Relaxed point defects in Ni7Ge3 (C2/m)

Each is one defect in a periodic cell, named by the atoms that it adds and removes. Nearby atoms may have rearranged, and its site needn't be the most stable one. Unless it was free, the lattice is the bulk crystal's, which may come from another functional.

One Ni vacancy (Ge27Ni62), relaxed in r2SCAN:
89
Lattice="-7.5414 -5.4648 4.8919 7.5414 -5.4648 -4.8919 -3.517 21.8592 14.6561" pbc="T T T"
Ni 3.033 -7.286 -1.805
Ni 3.033 -3.643 -1.805
Ni 1.619 -5.465 -0.774
Ni 1.667 -1.802 -0.687
Ge 4.112 -1.814 -0.742
Ni 0.036 0 0.034
Ge 2.255 -3.667 0.735
Ge 2.244 0 0.962
Ni 0.761 -5.465 1.609
Ni 0.745 -1.813 1.658
Ni 0.745 1.813 1.658
Ni 3.371 1.873 1.769
Ge -0.576 -3.66 2.448
Ge -0.565 0 2.463
Ni -4.519 -5.465 3.073
Ni 1.87 3.64 3.096
Ni -1.937 -5.465 3.272
Ni -1.882 -1.84 3.253
Ni -1.882 1.84 3.253
Ge -3.43 -3.651 4.149
Ge -3.409 0 4.126
Ni 0.443 5.465 4.121
Ni -5.874 -3.663 4.205
Ni 0.487 1.817 4.171
Ge 2.949 5.465 4.154
Ni -1.134 0 4.86
Ni -1.186 3.654 4.898
Ni -1.186 7.276 4.898
Ge -5.287 -1.798 5.627
Ni -2.789 -1.783 5.599
Ni -2.789 1.783 5.599
Ge 1.083 3.655 5.621
Ni -2.817 5.465 5.646
Ge 1.083 7.275 5.621
Ni 3.548 7.313 5.581
Ni -0.444 1.834 6.52
Ni -0.406 5.465 6.493
Ni -0.444 9.095 6.52
Ni -4.187 0 6.717
Ni -4.17 3.592 6.661
Ni 2.156 9.103 6.684
Ge -8.118 -1.804 7.339
Ge -1.753 0 7.32
Ge -1.754 3.665 7.332
Ge -1.754 7.265 7.332
Ni -5.672 1.825 7.988
Ni 0.702 7.277 7.972
Ni 0.664 10.93 7.97
Ni -3.061 1.823 8.135
Ni -3.161 5.465 8.14
Ni -3.061 9.107 8.135
Ge -4.652 3.724 8.964
Ni -0.724 5.465 9.001
Ge -4.652 7.206 8.964
Ge 1.773 12.749 9.027
Ni -7.055 3.647 9.063
Ni -0.703 9.097 9.051
Ni -0.703 12.763 9.051
Ni -2.369 3.656 9.747
Ni -2.369 7.274 9.747
Ni -2.344 10.93 9.782
Ge -6.457 5.465 10.527
Ni -3.993 5.465 10.512
Ni -3.993 9.082 10.473
Ge -0.094 10.93 10.514
Ge -0.099 14.586 10.504
Ni -1.636 9.089 11.406
Ni -1.636 12.77 11.406
Ni -1.595 16.394 11.366
Ni -5.385 7.292 11.576
Ni -5.331 10.93 11.583
Ni 1.022 16.394 11.564
Ge -2.939 7.264 12.199
Ge -2.903 10.93 12.249
Ge -2.939 14.595 12.199
Ni -6.839 9.117 12.864
Ni -4.217 9.103 13.025
Ni -4.217 12.756 13.025
Ni -4.283 16.394 13.034
Ge -5.738 10.93 13.923
Ge -5.768 14.575 13.919
Ni -3.512 14.574 14.65
Ni -3.512 18.215 14.65
Ge -7.64 12.738 15.396
Ni -5.138 12.753 15.385
Ni -5.141 16.394 15.413
Ni -5.138 20.035 15.385
Ni -6.552 14.565 16.451
Ni -6.552 18.224 16.451

One Ge vacancy (Ge26Ni63), relaxed in r2SCAN:
89
Lattice="-7.5414 -5.4648 4.8919 7.5414 -5.4648 -4.8919 -3.517 21.8592 14.6561" pbc="T T T"
Ni 3.078 -7.314 -1.769
Ni 3.078 -3.615 -1.769
Ni 1.53 -9.063 -0.823
Ni 1.635 -5.465 -0.76
Ni 1.53 -1.866 -0.823
Ge 3.921 -1.613 -0.717
Ni 0.036 0 0
Ni 2.42 0 0.448
Ge 2.257 -3.618 0.718
Ni 0.766 -5.465 1.607
Ni 0.798 -1.821 1.559
Ni 0.798 1.821 1.559
Ni 3.354 1.799 1.807
Ge -0.574 -3.636 2.434
Ge -0.536 0 2.416
Ni 1.867 0 2.89
Ni 1.875 3.64 3.075
Ni -1.886 -1.795 3.245
Ni -1.886 1.795 3.245
Ni -1.988 -5.465 3.297
Ni 0.477 -1.804 4.125
Ge -3.416 0 4.131
Ni 0.477 1.804 4.125
Ni 0.448 5.465 4.098
Ge 2.968 5.465 4.133
Ge -3.621 -3.852 4.175
Ni -1.213 -3.638 4.83
Ni -1.213 3.638 4.83
Ni -1.181 0 4.897
Ni -2.844 -1.861 5.552
Ge -5.284 -1.847 5.61
Ni -2.844 1.861 5.552
Ge 1.068 3.644 5.595
Ge 1.068 7.285 5.595
Ni 3.573 7.303 5.599
Ni -2.706 5.465 5.732
Ni -0.474 1.842 6.485
Ni -0.372 5.465 6.466
Ni -0.474 9.088 6.485
Ni -4.185 0 6.669
Ni -4.187 3.666 6.699
Ni 2.155 9.11 6.665
Ge -8.116 -1.829 7.326
Ge -1.753 3.675 7.319
Ge -1.753 7.254 7.319
Ge -1.749 10.929 7.344
Ni 0.678 7.295 7.95
Ni 0.668 10.929 7.922
Ni -5.667 1.825 7.967
Ni -3.073 1.831 8.116
Ni -3.073 9.098 8.116
Ni -3.138 5.465 8.184
Ge -4.613 3.688 9.028
Ni -0.711 5.465 9.004
Ge -4.613 7.242 9.028
Ni -0.702 9.136 9.039
Ni -0.702 12.723 9.039
Ge 1.745 12.733 9.032
Ni -2.337 3.645 9.756
Ni -2.337 7.284 9.756
Ni -2.327 10.929 9.79
Ge -6.457 5.465 10.486
Ni -3.969 9.091 10.491
Ge -0.082 14.56 10.517
Ni -3.931 5.465 10.572
Ge -0.089 10.929 10.712
Ni -1.584 9.119 11.372
Ni -1.584 12.74 11.372
Ni -1.557 16.394 11.39
Ni -5.387 7.285 11.556
Ni -5.338 10.929 11.552
Ni 1.024 16.394 11.553
Ge -2.916 14.58 12.217
Ge -2.916 18.209 12.217
Ge -2.879 10.929 12.278
Ni -6.863 9.1 12.842
Ni -4.294 9.095 13.017
Ni -4.294 12.764 13.017
Ni -4.288 16.394 13.053
Ge -5.762 10.929 13.9
Ge -5.796 14.591 13.924
Ni -3.545 14.603 14.665
Ni -3.545 18.186 14.665
Ni -5.133 12.746 15.382
Ge -7.623 12.763 15.409
Ni -5.175 16.394 15.442
Ni -5.133 20.042 15.382
Ni -6.515 14.541 16.539
Ni -6.515 18.248 16.539
